Relaxed crystal structures

NbNi2As3 (P63/mmc), relaxed in r2SCAN+rVV10:
{"group": "P6_3/mmc", "cell": {"a": 3.514, "c": 17.14}, "sites": [["Nb", "2c", "1/3", "2/3", 0.25], ["Ni", "4f", "1/3", "2/3", 0.0795], ["As", "2a", 0, 0, 0], ["As", "4f", "1/3", "2/3", 0.6538]]}

NbNiAs2 (Pnma), no spin, relaxed in r2SCAN+rVV10:
{"group": "Pnma", "cell": {"a": 5.82, "b": 3.515, "c": 12.591}, "sites": [["Nb", "4c", 0.222, 0.25, 0.1313], ["Ni", "4c", 0.4398, 0.25, 0.9397], ["As", "4c", -0.008, 0.25, 0.7398], ["As", "4c", 0.8096, 0.25, 0.0336]]}

NbNiAs2 (Pnma), no spin, relaxed in r2SCAN+rVV10:
{"group": "Pnma", "cell": {"a": 7.438, "b": 3.55, "c": 9.512}, "sites": [["Nb", "4c", 0.2994, 0.25, 0.1572], ["Ni", "4c", 0.9335, 0.25, 0.068], ["As", "4c", 0.6341, 0.25, 0.0487], ["As", "4c", 0.9782, 0.25, 0.8021]]}

NbNiAs2 (Pnma), no spin, relaxed in r2SCAN+rVV10:
{"group": "Pnma", "cell": {"a": 5.594, "b": 3.494, "c": 12.524}, "sites": [["Nb", "4c", 0.508, 0.25, 0.1712], ["Ni", "4c", 0.0197, 0.25, 0.0879], ["As", "4c", 0.1466, 0.25, 0.8097], ["As", "4c", 0.6991, 0.25, 0.963]]}

NbNi2As3 (Pmc21), relaxed in r2SCAN+rVV10:
{"group": "Pmc2_1", "cell": {"a": 3.503, "b": 9.316, "c": 5.465}, "sites": [["Nb", "2a", 0, 0.11, 0.508], ["Ni", "2a", 0, 0.2177, 0.02], ["Ni", "2b", 0.5, 0.4817, 0.9953], ["As", "2b", 0.5, 0.08, 0.8555], ["As", "2b", 0.5, 0.288, 0.2915], ["As", "2a", 0, 0.3889, 0.7055]]}

NbNi2As3 (Pmmn), relaxed in r2SCAN+rVV10:
{"group": "Pmmn", "origin": 2, "cell": {"a": 3.529, "b": 8.935, "c": 5.557}, "sites": [["Nb", "2a", 0.25, 0.25, 0.5027], ["Ni", "4e", 0.25, 0.1096, 0.0157], ["As", "2b", 0.25, 0.75, 0.1423], ["As", "4e", 0.25, 0.9451, 0.6894]]}

NbNi2As3 (P-6m2), relaxed in r2SCAN+rVV10:
{"group": "P-6m2", "cell": {"a": 3.537, "c": 8.341}, "sites": [["Nb", "1a", 0, 0, 0], ["Ni", "2g", 0, 0, 0.348], ["As", "2h", "1/3", "2/3", 0.1977], ["As", "1f", "2/3", "1/3", 0.5]]}

NbNiAs2 (P63/mmc), no spin, relaxed in r2SCAN+rVV10:
{"group": "P6_3/mmc", "cell": {"a": 3.504, "c": 11.771}, "sites": [["Nb", "2b", 0, 0, 0.25], ["Ni", "2a", 0, 0, 0], ["As", "4f", "1/3", "2/3", 0.1081]]}

NbNi2As3 (P-3m1), relaxed in r2SCAN+rVV10:
{"group": "P-3m1", "cell": {"a": 3.533, "c": 16.738}, "sites": [["Ni", "1a", 0, 0, 0], ["Nb", "2c", 0, 0, 0.1745], ["Ni", "2c", 0, 0, 0.3481], ["Ni", "1b", 0, 0, 0.5], ["As", "2d", "1/3", "2/3", 0.0753], ["As", "2d", "1/3", "2/3", 0.2732], ["As", "2d", "2/3", "1/3", 0.4239]]}

NbNi2As3 (P-6m2), relaxed in r2SCAN+rVV10:
{"group": "P-6m2", "cell": {"a": 3.531, "c": 16.812}, "sites": [["Nb", "2g", 0, 0, 0.1018], ["Ni", "2g", 0, 0, 0.2733], ["Ni", "2g", 0, 0, 0.4246], ["As", "1c", "1/3", "2/3", 0], ["As", "2h", "1/3", "2/3", 0.1983], ["As", "2i", "2/3", "1/3", 0.3496], ["As", "1d", "1/3", "2/3", 0.5]]}

NbNi2As3 (Pnma), relaxed in r2SCAN+rVV10:
{"group": "Pnma", "cell": {"a": 5.744, "b": 3.495, "c": 18.011}, "sites": [["Nb", "4c", 0.0011, 0.25, 0.0875], ["Ni", "4c", 0.0017, 0.25, 0.4144], ["Ni", "4c", -0.0072, 0.25, 0.7667], ["As", "4c", 0.2888, 0.25, 0.1997], ["As", "4c", 0.2173, 0.25, 0.5276], ["As", "4c", 0.2951, 0.25, 0.8557]]}

NbNi2As3 (C2/m), relaxed in r2SCAN+rVV10:
{"group": "C2/m", "cell": {"a": 12.681, "b": 3.491, "c": 8.791, "beta": 106.9}, "sites": [["Nb", "2a", 0, 0, 0], ["Nb", "2d", 0, 0.5, 0.5], ["Ni", "4i", 0.8403, 0, 0.19], ["Ni", "4i", 0.6559, 0, 0.2678], ["As", "4i", 0.0368, 0, 0.3036], ["As", "4i", 0.6518, 0, -0.0027], ["As", "4i", 0.7095, 0, 0.6486]]}

NbNi2As3 (P63/mmc), relaxed in r2SCAN+rVV10:
{"group": "P6_3/mmc", "cell": {"a": 3.544, "c": 16.663}, "sites": [["Nb", "2a", 0, 0, 0], ["Ni", "4e", 0, 0, 0.1739], ["As", "2c", "1/3", "2/3", 0.25], ["As", "4f", "1/3", "2/3", 0.5993]]}

NiAs (P63/mmc), no spin, relaxed in r2SCAN+rVV10:
{"group": "P6_3/mmc", "cell": {"a": 3.591, "c": 4.994}, "sites": [["Ni", "2a", 0, 0, 0], ["As", "2c", "1/3", "2/3", 0.25]]}

NbNi2As3 (Pnma), relaxed in r2SCAN+rVV10:
{"group": "Pnma", "cell": {"a": 5.556, "b": 10.176, "c": 12.815}, "sites": [["Nb", "8d", 0.5086, 0.0743, 0.1734], ["Ni", "4c", 0.5316, 0.75, 0.1256], ["Ni", "8d", 0.011, 0.0812, 0.0909], ["Ni", "4c", 0.0127, 0.75, 0.0708], ["As", "8d", 0.1435, 0.097, 0.8116], ["As", "4c", 0.1494, 0.75, 0.8063], ["As", "8d", 0.6967, 0.0859, 0.9664], ["As", "4c", 0.6992, 0.75, 0.9515]]}
